Relaxed point defects in Ag2HgSnSe3S (Cm)

Each is one defect in a periodic cell, named by the atoms that it adds and removes. Nearby atoms may have rearranged, and its site needn't be the most stable one. Unless it was free, the lattice is the bulk crystal's, which may come from another functional.

One S vacancy (Ag12Hg6S5Se18Sn6, charge +2), relaxed in r2SCAN+rVV10:
47
Lattice="4.1238 8.426 -6.0805 4.1979 8.426 6.0722 8.3217 -8.426 -0.0083" pbc="T T T"
S 8.238 4.259 -4.495
Sn 6.259 4.195 -3.1
Hg 10.408 4.4 -3.143
Hg 6.84 8.321 -2.832
Sn 9.583 0.066 -2.496
Se 6.268 -2.215 -1.632
Se 10.383 -2.125 -1.606
Se 2.324 1.983 -1.566
Se 6.227 2.118 -1.611
Se 10.714 2.132 -1.639
Se 14.297 6.188 -1.577
Se 10.298 10.495 -1.62
Se 6.21 10.559 -1.602
Se 6.03 6.226 -1.549
Se 10.383 6.489 -1.546
Ag 8.32 14.397 -0.685
Ag 8.362 -5.99 -0.635
Ag 8.482 1.816 -0.304
Ag 8.181 6.383 -0.091
Ag 4.264 -2.264 0.046
Ag 12.27 10.802 0.011
Ag 8.313 -2.113 0.072
Ag 12.612 2.26 0.146
Ag 3.976 6.24 0.12
Ag 8.232 10.569 0.079
Ag 4.299 2.336 0.165
Ag 12.303 6.295 0.215
Se 8.494 4.097 1.183
Se 4.448 0.007 1.336
S 8.172 8.428 1.341
Se 8.398 -4.384 1.377
S 8.36 -0.011 1.428
Se 4.27 8.449 1.438
Se 12.494 8.575 1.411
Se 8.457 12.815 1.369
S 12.416 4.246 1.55
S 4.124 4.295 1.598
Hg 6.46 4.16 2.847
Hg 6.295 12.486 2.849
Sn 6.462 0.046 2.927
Sn 2.11 4.175 2.936
Sn 10.395 4.162 2.912
Hg 10.175 8.344 2.859
Sn 6.331 8.398 2.934
Hg 10.485 -0.068 3.001
Se 6.482 6.351 4.43
Se 10.243 2.146 4.485

One S vacancy (Ag12Hg6S5Se18Sn6, charge -2), relaxed in r2SCAN+rVV10:
47
Lattice="4.1238 8.426 -6.0805 4.1979 8.426 6.0722 8.3217 -8.426 -0.0083" pbc="T T T"
S 8.235 4.259 -4.564
Hg 5.902 8.553 -4.119
Sn 10.56 -0.123 -3.62
Sn 6.269 4.337 -3.126
Hg 6.217 0.034 -2.996
Hg 10.391 4.078 -3.001
Hg 2.151 4.25 -2.991
Se 6.221 6.485 -1.801
Se 6.34 10.424 -1.766
Se 10.245 -1.932 -1.675
Se 10.342 1.793 -1.733
Se 6.193 2.301 -1.56
Se 10.409 6.35 -1.584
Se 10.389 10.455 -1.572
Se 6.222 -2.244 -1.546
Se 2.032 2.016 -1.546
Se 14.635 6.195 -1.429
Ag 12.511 2.268 -0.307
Ag 4.131 6.218 -0.24
Ag 8.191 6.486 -0.085
Ag 4.017 -2.203 -0.043
Ag 8.337 1.936 0.006
Ag 8.284 -2.117 0.146
Ag 4.103 2.309 0.103
Ag 12.46 6.06 0.093
Ag 8.224 10.53 0.086
Ag 12.471 10.661 0.062
Ag 8.337 -6.918 0.283
Ag 8.252 15.497 0.447
Se 4.552 0.015 1.288
Se 12.375 8.374 1.335
Se 4.299 8.453 1.326
Se 8.44 12.869 1.338
Se 8.467 -4.402 1.428
Se 8.473 4.216 1.403
S 12.452 4.026 1.512
S 4.074 4.371 1.5
S 8.245 8.451 1.522
S 8.444 -0.047 1.553
Sn 6.279 8.43 2.937
Hg 10.591 -0.09 3.03
Sn 6.432 -0.022 2.961
Sn 10.517 4.136 2.984
Sn 2.174 4.175 3.037
Hg 6.261 4.22 2.961
Se 6.083 6.433 4.531
Se 10.517 2.125 4.623

One S vacancy (Ag12Hg6S5Se18Sn6, charge +1, atomic moments summing to 0.7 μB), loosely relaxed in r2SCAN+rVV10:
47
Lattice="4.1238 8.426 -6.0805 4.1979 8.426 6.0722 8.3217 -8.426 -0.0083" pbc="T T T"
S 8.215 4.31 -4.506
Sn 6.217 4.197 -3.133
Hg 10.332 4.223 -3.068
Hg 6.805 8.319 -2.851
Sn 9.204 -0.025 -2.211
Se 6.326 -2.139 -1.69
Se 10.586 -2.131 -1.666
Se 10.687 2.032 -1.675
Se 6.282 2.107 -1.687
Se 6.021 6.213 -1.558
Se 14.298 6.163 -1.577
Se 10.457 6.427 -1.587
Se 10.342 10.455 -1.606
Se 6.166 10.561 -1.624
Se 2.321 1.933 -1.518
Ag 8.316 14.397 -0.662
Ag 8.358 -5.994 -0.609
Ag 8.483 2.02 -0.178
Ag 8.242 6.463 -0.227
Ag 4.358 -2.228 0.015
Ag 8.47 -2.107 -0.045
Ag 8.228 10.586 0.001
Ag 12.535 2.259 0.121
Ag 4.397 2.357 0.1
Ag 12.3 10.809 0.058
Ag 4.013 6.243 0.228
Ag 12.334 6.261 0.27
Se 8.482 4.255 1.241
Se 4.434 0.033 1.334
S 8.114 8.448 1.314
Se 8.354 -4.319 1.354
S 8.324 0.003 1.395
Se 12.617 8.555 1.372
Se 8.395 12.774 1.37
Se 4.255 8.475 1.481
S 4.129 4.249 1.631
S 12.427 4.202 1.586
Hg 10.236 8.374 2.596
Sn 10.39 -4.26 2.896
Sn 6.451 0.005 2.922
Hg 6.442 4.137 2.9
Sn 10.407 4.189 2.94
Hg 10.413 -0.084 2.988
Sn 6.315 8.377 2.963
Hg 6.262 12.494 2.975
Se 10.239 2.155 4.48
Se 6.486 6.339 4.474

One S vacancy (Ag12Hg6S5Se18Sn6, charge -1, atomic moments summing to 0.7 μB), relaxed in r2SCAN+rVV10:
47
Lattice="4.1238 8.426 -6.0805 4.1979 8.426 6.0722 8.3217 -8.426 -0.0083" pbc="T T T"
S 8.23 4.228 -4.595
Hg 5.971 8.411 -3.793
Sn 10.647 -0.033 -3.609
Hg 6.381 0 -3.063
Hg 10.463 4.141 -3.103
Sn 6.284 4.283 -3.141
Hg 2.124 4.223 -3.014
Se 10.309 -1.892 -1.753
Se 10.36 1.863 -1.776
Se 6.254 10.451 -1.752
Se 6.22 6.401 -1.735
Se 6.211 -2.228 -1.571
Se 6.183 2.25 -1.585
Se 10.339 6.369 -1.627
Se 10.322 10.442 -1.604
Se 1.882 2.023 -1.481
Se 14.672 6.182 -1.438
Ag 12.43 2.248 -0.204
Ag 4.058 6.216 -0.171
Ag 4.006 -2.255 -0.08
Ag 12.44 10.699 -0.09
Ag 8.316 1.921 -0.026
Ag 4.027 2.354 -0.021
Ag 12.419 6.1 -0.037
Ag 8.208 6.542 0.001
Ag 8.284 -2.044 0.057
Ag 8.175 10.457 0.056
Ag 8.389 -7.016 0.589
Ag 8.377 15.433 0.575
Se 4.444 0.033 1.218
Se 12.516 8.411 1.251
Se 8.514 -4.374 1.352
Se 8.495 4.209 1.39
Se 4.284 8.446 1.353
Se 8.426 12.805 1.351
S 12.45 4.113 1.481
S 4.107 4.327 1.495
S 8.402 -0.036 1.556
S 8.251 8.475 1.603
Sn 6.354 -0.014 2.898
Sn 10.54 4.131 2.984
Sn 2.193 4.195 3.011
Hg 6.322 4.221 2.95
Sn 6.258 8.443 2.992
Hg 10.575 -0.048 3.084
Se 6.042 6.42 4.562
Se 10.594 2.161 4.653

One Se vacancy (Ag12Hg6S6Se17Sn6, charge +2), relaxed in r2SCAN+rVV10:
47
Lattice="4.1238 8.426 -6.0805 4.1979 8.426 6.0722 8.3217 -8.426 -0.0083" pbc="T T T"
S 12.301 0.038 -4.572
S 8.352 4.433 -4.445
Sn 6.314 4.175 -3.15
Hg 6.388 -0.062 -3.053
Sn 10.331 -0.084 -3.13
Hg 10.635 3.881 -3.125
Hg 5.691 8.405 -2.716
Sn 11.35 8.264 -2.463
Se 10.076 6.217 -1.776
Se 1.848 2.024 -1.685
Se 10.324 -2.134 -1.628
Se 6.201 2.171 -1.557
Se 14.476 6.289 -1.638
Se 10.364 10.404 -1.565
Se 6.259 -2.213 -1.52
Se 10.305 1.88 -1.485
Se 6.185 6.164 -1.518
Se 6.285 10.643 -1.525
Ag 3.962 -2.76 -0.462
Ag 3.928 2.791 -0.452
Ag 12.188 6.491 -0.234
Ag 8.075 -6.475 -0.051
Ag 12.429 2.411 -0.027
Ag 4.023 6.03 0.038
Ag 12.385 11.014 0.014
Ag 8.319 -1.971 0.094
Ag 8.175 1.95 0.137
Ag 8.212 6.557 0.053
Ag 8.309 10.328 0.072
Ag 8.116 14.902 0.07
Se 4.476 8.439 1.155
Se 8.529 -4.273 1.327
Se 8.539 4.261 1.308
S 12.43 4.455 1.349
Se 12.585 8.607 1.289
Se 8.524 12.634 1.305
S 8.465 -0.026 1.575
S 4.194 4.101 1.578
S 8.387 8.422 1.606
Hg 10.866 -0.014 2.849
Hg 6.319 12.591 2.787
Sn 2.198 4.21 2.942
Hg 6.496 4.175 2.921
Sn 10.557 4.251 2.894
Sn 6.358 8.39 2.909
Se 10.314 2.167 4.359
Se 6.027 6.358 4.43

One Se vacancy (Ag12Hg6S6Se17Sn6, charge -2), loosely relaxed in r2SCAN+rVV10:
47
Lattice="4.1238 8.426 -6.0805 4.1979 8.426 6.0722 8.3217 -8.426 -0.0083" pbc="T T T"
S 8.291 4.353 -4.364
S 4.149 8.427 -4.376
Hg 6.272 0.002 -3.066
Sn 10.468 0 -3.086
Hg 2.228 4.243 -3.099
Sn 6.254 4.292 -3.009
Sn 6.297 12.534 -3.047
Hg 10.622 4.281 -2.915
Se 6.091 6.472 -1.802
Se 6.177 10.367 -1.806
Se 1.818 2.003 -1.627
Se 6.127 -2.187 -1.489
Se 10.35 -2.049 -1.527
Se 10.314 2.026 -1.515
Se 6.157 2.191 -1.488
Se 14.55 6.195 -1.548
Se 10.446 6.494 -1.518
Se 10.506 10.358 -1.494
Ag 3.878 2.394 -0.152
Ag 8.133 6.595 -0.244
Ag 8.204 10.276 -0.212
Ag 3.861 -2.433 -0.103
Ag 12.537 2.303 -0.09
Ag 4.221 6.069 0.022
Ag 8.067 -6.532 0.147
Ag 8.231 -1.902 0.061
Ag 12.456 6.176 0.108
Ag 8.22 2.051 0.157
Ag 12.461 10.81 0.219
Ag 8.173 14.881 0.238
Se 4.323 8.421 1.308
Se 8.497 -4.203 1.387
Hg 3.131 -0.012 1.351
Se 8.465 4.388 1.365
Se 12.598 8.46 1.419
Se 8.51 12.498 1.359
S 8.29 8.424 1.522
S 8.338 0.036 1.571
S 4.15 4.123 1.577
S 12.452 4.178 1.581
Sn 6.063 0.008 2.716
Hg 10.516 -0.082 2.916
Sn 6.308 8.395 2.918
Hg 6.42 4.03 3.044
Sn 10.461 4.215 2.978
Se 6.03 6.352 4.425
Se 10.317 2.165 4.487

One Se vacancy (Ag12Hg6S6Se17Sn6, charge +1, atomic moments summing to 0.7 μB), loosely relaxed in r2SCAN+rVV10:
47
Lattice="4.1238 8.426 -6.0805 4.1979 8.426 6.0722 8.3217 -8.426 -0.0083" pbc="T T T"
S 12.308 0.014 -4.567
S 8.369 4.369 -4.47
Sn 6.334 4.178 -3.191
Hg 6.406 -0.045 -3.056
Sn 10.33 -0.049 -3.129
Hg 10.676 4.069 -3.022
Hg 5.705 8.403 -2.7
Sn 11.684 8.369 -2.231
Se 10.165 6.339 -1.79
Se 14.458 6.279 -1.685
Se 10.258 -2.105 -1.62
Se 1.856 2.002 -1.64
Se 6.214 2.193 -1.567
Se 10.255 10.435 -1.623
Se 6.25 -2.212 -1.532
Se 10.236 1.939 -1.53
Se 6.207 6.146 -1.523
Se 6.278 10.665 -1.537
Ag 3.964 -2.786 -0.452
Ag 3.953 2.807 -0.459
Ag 8.044 -6.515 -0.064
Ag 12.368 2.354 -0.1
Ag 12.218 6.278 -0.114
Ag 3.991 6.045 -0.028
Ag 8.283 6.619 -0.015
Ag 12.278 10.957 -0.029
Ag 8.102 14.904 0.025
Ag 8.258 -2.005 0.15
Ag 8.288 10.33 0.099
Ag 8.152 2.032 0.182
Se 4.521 8.424 1.145
Se 8.518 -4.319 1.324
Se 8.53 4.339 1.316
Se 12.595 8.547 1.282
Se 8.498 12.653 1.316
S 12.454 4.294 1.429
S 8.397 0.003 1.515
S 4.216 4.147 1.551
S 8.387 8.427 1.621
Hg 10.771 -0.036 2.66
Sn 2.214 4.219 2.9
Sn 10.534 4.219 2.915
Sn 6.368 8.39 2.935
Hg 6.351 12.594 2.864
Hg 6.51 4.115 2.952
Se 10.275 2.118 4.347
Se 6.045 6.366 4.43

One Ag vacancy (Ag11Hg6S6Se18Sn6, charge -1), relaxed in r2SCAN+rVV10:
47
Lattice="4.1238 8.426 -6.0805 4.1979 8.426 6.0722 8.3217 -8.426 -0.0083" pbc="T T T"
S 12.371 0.211 -4.664
S 8.286 4.188 -4.571
Hg 10.627 4.148 -3.245
Hg 6.215 8.442 -3.248
Sn 10.512 -0.022 -3.148
Sn 6.322 4.214 -3.148
Se 10.335 6.328 -1.651
Se 6.199 -2.182 -1.569
Se 10.31 -2.066 -1.613
Se 10.332 2.02 -1.6
Se 6.141 2.192 -1.593
Se 6.197 6.27 -1.626
Se 14.517 6.268 -1.627
Se 10.388 10.424 -1.58
Se 6.201 10.62 -1.609
Se 1.771 1.974 -1.5
Ag 3.925 2.311 -0.119
Ag 12.553 10.699 -0.129
Ag 4.056 -2.241 0.023
Ag 8.209 1.942 -0.004
Ag 12.4 2.286 -0.007
Ag 4.062 6.141 -0.026
Ag 12.384 6.185 -0.024
Ag 8.243 6.51 -0.008
Ag 8.238 10.383 0.002
Ag 8.235 -2.081 0.122
Ag 8.212 15.007 0.066
Se 8.563 -4.446 1.228
Se 4.319 0.058 1.326
Se 8.508 4.222 1.347
Se 4.337 8.411 1.33
Se 12.672 8.458 1.332
Se 8.48 12.672 1.346
S 8.32 -0.02 1.533
S 4.158 4.193 1.523
S 12.476 4.245 1.528
S 8.306 8.442 1.564
Sn 6.327 -0.027 2.928
Sn 2.155 4.23 2.911
Hg 6.384 4.196 2.946
Hg 10.59 8.402 2.945
Hg 10.564 0.13 3.001
Sn 10.514 4.185 2.969
Sn 6.319 8.45 2.975
Hg 6.412 12.491 3.016
Se 6.193 6.38 4.49
Se 10.676 2.244 4.608

One Hg vacancy (Ag12Hg5S6Se18Sn6, charge -2), loosely relaxed in r2SCAN+rVV10:
47
Lattice="4.1238 8.426 -6.0805 4.1979 8.426 6.0722 8.3217 -8.426 -0.0083" pbc="T T T"
S 8.246 4.198 -4.55
S 4.216 8.439 -4.377
Sn 10.502 0.005 -3.153
Hg 2.238 4.219 -3.119
Hg 10.48 4.198 -3.128
Sn 6.278 4.287 -3.089
Se 6.178 6.484 -1.905
Se 6.2 10.365 -1.902
Se 6.122 -2.182 -1.584
Se 10.362 -2.022 -1.577
Se 2.04 2.032 -1.566
Se 10.372 2.014 -1.551
Se 6.125 2.202 -1.58
Se 14.598 6.214 -1.562
Se 10.368 6.405 -1.583
Se 10.372 10.445 -1.581
Ag 12.647 2.351 -0.166
Ag 8.072 6.511 -0.164
Ag 4.3 6.163 -0.141
Ag 8.083 10.347 -0.144
Ag 8.206 -1.899 -0.031
Ag 8.201 1.987 -0.005
Ag 12.442 6.136 -0.025
Ag 12.441 10.676 -0.013
Ag 8.252 -6.542 0.11
Ag 4.071 2.134 0.149
Ag 8.297 14.98 0.123
Ag 4.063 -2.107 0.155
Se 8.461 4.286 1.324
Se 4.33 8.465 1.325
Se 8.502 12.573 1.302
Se 8.484 -4.163 1.353
Se 12.633 8.411 1.36
S 8.275 0.03 1.542
S 12.469 4.191 1.527
S 4.102 4.275 1.489
S 8.265 8.422 1.474
Se 4.083 0.015 1.633
Hg 10.537 -0.058 2.912
Sn 6.23 -0.001 2.896
Hg 6.307 4.172 2.92
Sn 10.479 4.209 2.928
Sn 6.327 8.423 2.949
Hg 10.49 8.445 2.936
Sn 2.169 4.138 2.996
Se 10.443 2.171 4.48
Se 6.25 6.388 4.495

One Sn vacancy (Ag12Hg6S6Se18Sn5, charge -4), loosely relaxed in r2SCAN+rVV10:
47
Lattice="4.1238 8.426 -6.0805 4.1979 8.426 6.0722 8.3217 -8.426 -0.0083" pbc="T T T"
S 12.444 -0.015 -4.514
S 8.293 4.237 -4.539
Hg 6.582 8.384 -3.351
Sn 10.44 -0.004 -3.144
Sn 6.325 4.222 -3.136
Hg 10.521 4.505 -2.878
Se 10.372 6.758 -1.776
Se 10.309 2.059 -1.65
Se 10.413 10.059 -1.716
Se 6.177 -2.205 -1.572
Se 10.311 -2.052 -1.589
Se 2.054 2.029 -1.573
Se 6.17 2.19 -1.584
Se 14.495 6.25 -1.606
Se 6.189 6.253 -1.592
Se 6.195 10.562 -1.608
Ag 12.375 2.275 -0.052
Ag 12.194 6.143 -0.12
Ag 8.433 6.467 -0.116
Ag 8.411 10.376 -0.142
Ag 12.217 10.794 -0.093
Ag 8.273 14.927 -0.053
Ag 8.218 -6.478 0.011
Ag 4.072 6.164 0.02
Ag 4.022 -2.072 0.123
Ag 8.215 -1.856 0.087
Ag 8.243 1.879 0.064
Ag 4.064 2.085 0.145
Se 12.66 8.447 1.291
Se 8.495 12.634 1.319
Se 8.47 -4.22 1.382
Se 8.432 4.244 1.367
Se 4.325 8.451 1.388
Se 4.657 -0.005 1.508
S 12.451 4.237 1.508
S 8.295 8.436 1.494
S 8.085 0.017 1.6
S 4.149 4.2 1.554
Hg 10.251 -0.029 2.694
Sn 10.458 4.197 2.928
Hg 10.557 8.406 2.936
Hg 6.385 12.626 2.919
Sn 2.172 4.193 2.962
Sn 6.356 8.398 2.954
Hg 6.388 3.841 3.169
Se 6.263 6.324 4.424
Se 10.371 2.16 4.462

One Sn vacancy (Ag12Hg6S6Se18Sn5, charge -3, atomic moments summing to 0.8 μB), loosely relaxed in r2SCAN+rVV10:
47
Lattice="4.1238 8.426 -6.0805 4.1979 8.426 6.0722 8.3217 -8.426 -0.0083" pbc="T T T"
S 8.291 4.251 -4.561
S 12.448 -0.003 -4.533
Hg 6.577 8.389 -3.356
Sn 10.446 0.014 -3.159
Sn 6.328 4.216 -3.141
Hg 10.528 4.498 -2.913
Se 10.335 6.741 -1.745
Se 10.388 10.07 -1.717
Se 6.18 -2.206 -1.576
Se 10.327 -2.031 -1.597
Se 2.048 2.016 -1.571
Se 10.321 2.078 -1.646
Se 6.175 2.185 -1.581
Se 6.187 6.256 -1.608
Se 14.49 6.251 -1.606
Se 6.205 10.561 -1.615
Ag 12.192 6.149 -0.11
Ag 8.393 6.452 -0.083
Ag 8.397 10.372 -0.109
Ag 12.194 10.794 -0.087
Ag 8.264 14.929 -0.054
Ag 8.209 -6.457 0.011
Ag 12.391 2.263 -0.045
Ag 4.085 6.147 0.025
Ag 4.03 -2.048 0.124
Ag 8.224 -1.835 0.082
Ag 8.253 1.835 0.058
Ag 4.063 2.08 0.143
Se 8.451 4.201 1.337
Se 12.656 8.455 1.283
Se 8.497 12.638 1.312
Se 8.47 -4.19 1.368
Se 4.311 8.437 1.377
Se 4.669 -0.004 1.525
S 12.462 4.241 1.494
S 8.283 8.425 1.512
S 8.084 0.013 1.631
S 4.158 4.183 1.554
Hg 10.261 -0.025 2.725
Sn 10.476 4.197 2.924
Hg 10.561 8.406 2.941
Hg 6.391 12.621 2.931
Sn 2.177 4.197 2.96
Sn 6.332 8.387 2.953
Hg 6.414 3.864 3.152
Se 6.266 6.313 4.436
Se 10.359 2.164 4.46

One interstitial S atom (Ag12Hg6S7Se18Sn6, charge -2), loosely relaxed in r2SCAN+rVV10:
49
Lattice="4.1238 8.426 -6.0805 4.1979 8.426 6.0722 8.3217 -8.426 -0.0083" pbc="T T T"
S 8.305 4.164 -4.765
S 12.437 -0.005 -4.641
Hg 10.596 4.445 -3.467
Sn 10.452 -0.038 -3.243
Sn 6.443 4.029 -3.221
Hg 6.288 8.345 -3.135
Se 10.057 2.167 -2.021
Se 10.339 -2.14 -1.792
Se 6.242 6.074 -1.723
Se 6.386 2.064 -1.573
Se 10.158 6.357 -1.64
Se 6.057 10.586 -1.605
Se 6.414 -2.233 -1.507
Se 14.499 6.174 -1.466
Se 10.168 10.417 -1.494
Se 2.244 1.986 -1.444
Ag 12.034 2.758 -0.424
Ag 4.031 5.75 -0.23
Ag 8.364 -6.417 -0.058
Ag 12.225 5.909 -0.127
Ag 4.339 2.625 -0.025
Ag 12.307 10.48 -0.022
Ag 8.369 14.799 -0.01
Ag 4.361 -2.06 0.128
Ag 8.483 -1.639 0.055
Ag 8.463 1.748 0.131
Ag 8.097 6.553 0.111
Ag 8.01 10.157 0.114
S 5.254 8.153 0.494
Se 11.424 0.279 0.673
Se 8.679 -4.107 1.239
Se 12.608 8.225 1.261
Se 8.577 12.505 1.314
Se 4.306 0.213 1.358
Se 8.577 4.169 1.375
S 12.517 4.101 1.576
S 4.312 4.358 1.747
S 8.222 8.347 1.781
S 8.413 -0.002 1.887
Hg 10.483 8.283 2.875
Hg 6.5 12.385 2.946
Sn 6.289 0.034 2.973
Sn 10.567 4.147 3.022
Sn 2.244 4.224 3.003
Sn 5.937 8.303 3.016
Hg 6.648 4.185 3.181
Hg 11.438 -0.06 3.343
Se 10.375 2.172 4.59
Se 6.445 6.302 4.671

One interstitial Se atom (Ag12Hg6S6Se19Sn6, charge -2), loosely relaxed in r2SCAN+rVV10:
49
Lattice="4.1238 8.426 -6.0805 4.1979 8.426 6.0722 8.3217 -8.426 -0.0083" pbc="T T T"
S 8.293 4.123 -4.732
S 4.144 8.423 -4.668
Hg 10.572 4.478 -3.421
Sn 10.462 -0.031 -3.314
Sn 6.422 4.033 -3.195
Hg 6.275 8.322 -3.107
Se 10.076 2.145 -2.043
Se 10.297 -2.136 -1.889
Se 6.179 6.068 -1.678
Se 6.114 10.616 -1.655
Se 6.434 2.05 -1.562
Se 10.142 6.382 -1.586
Se 10.131 10.46 -1.554
Se 6.457 -2.24 -1.528
Se 14.489 6.173 -1.501
Se 2.233 2.075 -1.38
Ag 12.064 2.705 -0.482
Ag 3.878 5.926 -0.171
Ag 12.244 5.804 -0.139
Ag 8.306 -6.367 -0.034
Ag 8.529 -1.597 0.038
Ag 4.401 2.47 0.014
Ag 12.226 10.473 -0.028
Ag 8.333 14.769 -0.003
Ag 4.417 -2.162 0.085
Ag 8.049 6.659 0.13
Ag 8.054 10.042 0.116
Ag 8.514 1.755 0.154
Se 5.35 8.309 0.53
Se 11.325 0.222 0.75
Se 8.638 -4.063 1.243
Se 12.635 8.191 1.173
Se 8.583 4.202 1.337
Se 8.588 12.459 1.285
Se 4.288 0.108 1.364
S 12.507 4 1.558
S 4.302 4.358 1.643
S 8.394 -0.005 1.908
S 8.273 8.347 1.905
Sn 2.258 4.248 2.945
Hg 10.606 8.296 2.867
Hg 6.508 12.364 2.881
Sn 6.269 0.029 2.978
Sn 10.555 4.141 3.004
Hg 6.604 4.243 3.082
Sn 5.983 8.355 3.166
Hg 11.503 -0.004 3.438
Se 10.321 2.2 4.608
Se 6.442 6.274 4.708

One interstitial Ag atom (Ag13Hg6S6Se18Sn6, charge +1), relaxed in r2SCAN+rVV10:
49
Lattice="4.1238 8.426 -6.0805 4.1979 8.426 6.0722 8.3217 -8.426 -0.0083" pbc="T T T"
S 12.46 0.02 -4.524
S 8.316 4.366 -4.499
Sn 10.525 -0.018 -3.079
Hg 2.293 4.183 -3.122
Sn 6.325 4.237 -3.12
Hg 10.592 4.155 -3.145
Hg 6.374 8.402 -3.11
Hg 6.231 -0.034 -3.03
Se 10.371 -2.073 -1.585
Se 1.989 2.017 -1.592
Se 10.306 2.031 -1.577
Se 6.204 2.204 -1.582
Se 14.515 6.248 -1.6
Se 6.205 6.251 -1.558
Se 10.416 6.411 -1.64
Se 10.429 10.406 -1.621
Se 6.247 10.6 -1.578
Se 6.215 -2.23 -1.542
Ag 12.626 8.427 -1.296
Ag 4.013 -2.234 -0.106
Ag 12.407 2.334 -0.117
Ag 4.058 2.351 -0.066
Ag 8.312 6.543 -0.063
Ag 8.207 -6.496 -0.001
Ag 8.279 -1.945 0.018
Ag 4.089 6.126 0.019
Ag 8.325 10.374 -0.023
Ag 8.213 14.936 0.04
Ag 8.212 1.999 0.057
Ag 12.414 6.042 0.164
Ag 12.447 10.804 0.203
Se 4.249 0.042 1.233
Se 4.425 8.46 1.233
Se 8.536 -4.223 1.309
Se 8.522 4.28 1.306
Se 8.547 12.646 1.311
S 8.304 0.012 1.507
S 8.321 8.44 1.524
Se 12.632 8.418 1.477
S 12.504 4.104 1.605
S 4.18 4.208 1.559
Sn 6.236 -0.014 2.809
Hg 10.697 -0.046 2.782
Sn 2.195 4.187 2.944
Hg 6.438 4.183 2.921
Sn 10.486 4.195 2.944
Sn 6.352 8.413 2.946
Se 6.139 6.362 4.445
Se 10.372 2.136 4.474

One interstitial Hg atom (Ag12Hg7S6Se18Sn6, charge +2), loosely relaxed in r2SCAN+rVV10:
49
Lattice="4.1238 8.426 -6.0805 4.1979 8.426 6.0722 8.3217 -8.426 -0.0083" pbc="T T T"
S 8.438 4.317 -4.576
S 12.488 0.107 -4.479
Sn 6.483 4.218 -3.204
Hg 6.434 -0.023 -3.136
Sn 10.499 0.044 -3.107
Hg 10.629 4.192 -3.077
Hg 6.39 8.494 -3.096
Se 6.316 -2.145 -1.554
Se 10.339 -2.071 -1.611
Se 6.147 2.228 -1.622
Se 6.286 6.254 -1.576
Se 10.357 6.393 -1.579
Se 2.116 2.013 -1.494
Se 10.259 2.041 -1.548
Ag 3.967 4.274 -1.547
Se 14.583 6.279 -1.506
Se 10.349 10.471 -1.515
Se 6.3 10.656 -1.537
Ag 12.402 2.381 -0.198
Ag 4.141 -2.222 -0.112
Ag 8.123 2.032 0.024
Ag 12.411 6.357 -0.019
Ag 8.299 6.553 0.045
Ag 12.456 10.82 -0.041
Ag 8.294 -6.397 0.05
Ag 8.313 -1.874 0.112
Ag 8.281 10.479 0.147
Ag 8.288 15.02 0.106
Hg 4.086 6.577 0.157
Ag 4.184 2.261 0.306
Se 8.536 4.276 1.35
Se 12.719 8.563 1.344
Se 8.579 -4.152 1.377
Se 4.372 -0.052 1.399
S 12.384 4.306 1.381
Se 8.548 12.755 1.398
Se 4.35 8.738 1.517
S 8.32 0.102 1.557
S 4.235 4.371 1.613
S 8.377 8.476 1.57
Hg 14.448 3.958 2.67
Sn 6.373 0.024 3.01
Hg 6.545 4.171 3.04
Sn 2.223 4.27 3.016
Sn 10.516 4.251 2.967
Sn 6.459 8.387 3.027
Hg 10.422 0.002 3.057
Se 10.472 2.234 4.517
Se 6.206 6.368 4.529

One interstitial Sn atom (Ag12Hg6S6Se18Sn7, charge +4), loosely relaxed in r2SCAN+rVV10:
49
Lattice="4.1238 8.426 -6.0805 4.1979 8.426 6.0722 8.3217 -8.426 -0.0083" pbc="T T T"
S 8.215 4.158 -4.643
S 4.119 8.297 -4.563
Hg 6.585 0.072 -3.192
Hg 10.322 3.991 -3.182
Sn 10.477 -0.051 -3.149
Sn 14.241 3.947 -3.117
Sn 6.317 4.181 -3.145
Hg 2.369 4.338 -3.096
Hg 6.256 8.16 -3.142
Sn 10.302 8.264 -3.119
Se 14.397 6.242 -1.777
Se 5.972 -2.046 -1.682
Se 10.253 1.934 -1.564
Se 6.257 2.169 -1.607
Se 10.473 6.222 -1.63
Se 6.02 10.388 -1.567
Se 10.283 -2.023 -1.539
Se 2.071 2.186 -1.517
Se 6.277 6.136 -1.494
Se 10.185 10.309 -1.528
Ag 8.051 -2.017 -0.201
Ag 12.386 10.726 -0.222
Ag 4.209 2.404 -0.061
Ag 12.257 2.445 -0.072
Ag 4.084 6.11 -0.113
Ag 8.391 6.696 -0.117
Ag 8.288 14.878 -0.138
Ag 7.988 10.493 0.049
Ag 8.199 2.005 0.125
Ag 8.408 -6.558 0.152
Ag 12.329 6.161 0.183
Ag 4.176 -2.145 0.266
Se 8.667 4.354 1.215
Se 12.768 8.49 1.215
Se 8.287 -4.205 1.254
Se 8.538 12.695 1.29
S 8.095 -0.109 1.4
Se 4.21 0.177 1.362
S 8.507 8.546 1.468
S 12.611 4.17 1.584
Se 4.395 8.439 1.556
S 3.99 4.214 1.762
Hg 9.804 0.634 2.927
Hg 7.039 3.48 2.892
Sn 10.613 4.338 2.93
Sn 4.205 6.332 3.015
Sn 6.653 8.696 2.96
Se 6.453 6.424 4.301
Se 10.572 2.351 4.589
